Relaxed point defects in SiMg2O4 (Fd-3m)

Each is one defect in a periodic cell, named by the atoms that it adds and removes. Nearby atoms may have rearranged, and its site needn't be the most stable one. Unless it was free, the lattice is the bulk crystal's, which may come from another functional.

One Si vacancy (Mg32O64Si15), relaxed in r2SCAN:
111
Lattice="-8.0613 8.0613 0 0 -8.0613 -8.0613 -8.0613 0 8.0613" pbc="T T T"
Mg -1.987 -6.067 -7.991
O -4.003 -3.978 -6.092
O -5.989 -1.971 -6.063
O -2.007 -5.969 -5.972
Mg -8.085 -1.992 -6.023
Mg -10.072 -0.019 -6.005
O -8.249 -0.172 -5.859
Si -5.084 -0.994 -5.069
Si -1.014 -5.038 -5.033
O -1.984 -4.063 -4.062
Mg -10.057 -2.008 -4.051
O -4.098 -1.948 -4.103
O -5.995 -0.037 -4.083
Mg -6.117 1.994 -4.059
O -4.023 -6.091 -3.951
O -6.086 -3.999 -3.961
Mg -4.037 -4.028 -4.021
Mg -2.028 -2.013 -4.019
Mg -8.103 -0.019 -4.036
O -8.136 2.092 -4.039
O -8.018 -2.133 -3.915
O -10.217 0.032 -3.89
Si -7.048 -3.045 -2.986
Si -11.126 1.021 -2.982
O -3.988 0.046 -2.058
Mg -8.037 -6.038 -1.98
O -4.096 -4.101 -1.95
O -8.006 -4.008 -2.021
Mg -2.026 -4.028 -2.01
O -6.081 -2.066 -2.049
Mg -4.032 -2.016 -2.015
O -12.104 0.033 -2.004
O -8.102 -0.044 -1.968
Mg -6.047 -0.007 -2.034
O -10.157 1.97 -2.024
Mg -8.074 2.009 -2.01
O -6.004 2.047 -1.981
O -8.015 4.084 -2.043
O -6.004 -6.06 -1.944
O -10.033 -1.974 -1.943
O -1.943 -1.948 -1.948
Si -5.064 -5.062 -0.982
Si -9.048 -1.007 -1.018
Si -0.977 -0.994 -0.963
Si -5.033 2.98 -1.013
O -5.992 -4.05 -0.054
O -1.964 -0.037 -0.051
O -8.044 6.09 -0.057
Mg -8.063 -3.951 0.019
O -12.064 -2.058 0.036
O -3.997 -2.066 0.035
Mg -6.037 -1.997 -0.009
O -8.096 -1.946 -0.036
Mg -11.925 -0.039 -0.021
O -9.983 -0.04 -0.036
Mg -4.012 -0.007 0
O -6.096 0.059 0.05
O -12.164 2.002 -0.042
Mg -10.074 2.031 0.018
O -4.065 2.047 -0.043
O -6.008 3.912 -0.038
Mg -8.094 4.022 0.024
O -10.147 4.062 0.04
Mg -6.027 5.856 -0.019
O -7.947 -5.94 0.131
O -10.13 -3.978 0.058
O -8.025 1.97 0.055
O -14.805 1.497 0.698
Si -11.093 -3.027 1.022
Si -7.058 1.012 1.012
Si -11.121 5.016 1.001
O -14.239 2.121 1.901
Mg -6.065 -3.951 2.017
O -10.149 -2.036 1.966
Mg -8.074 -1.986 2.028
O -12.203 -0.028 1.988
Mg -10.085 0.022 2.041
O -8.027 0.061 1.981
Mg -12.127 2.023 1.991
O -6.101 1.97 1.978
Mg -4.037 2.009 2.028
Mg -6.07 4.022 2.047
O -12.087 4.054 1.959
O -10.193 5.928 1.972
O -8.137 -4.025 2.09
O -6.01 -1.946 2.05
O -4.078 -0.044 2.056
O -10.048 2.067 2.074
O -8.12 3.974 2.074
Si -5.029 -1.007 3.002
Si -9.084 3.028 3.038
O -6.01 -0.04 3.937
Mg -8.088 0.022 4.039
Mg -6.064 2.031 4.028
O -8.12 2.067 4.002
Mg -12.101 4.016 4.026
O -10.05 3.971 4.004
O -12.165 6.087 3.987
O -8.012 -2.036 4.103
O -10.132 0.052 4.086
O -12.067 1.956 4.068
O -14.166 4.084 4.083
Si -15.129 5.034 5.047
Si -11.097 1.012 5.051
Mg -6.026 -0.039 5.879
O -10.114 1.956 6.021
O -14.144 6.004 6.018
Mg -12.075 6.025 6.029
O -12.147 3.969 6.1
Mg -10.072 4.016 6.054
O -8.034 -0.028 6.157
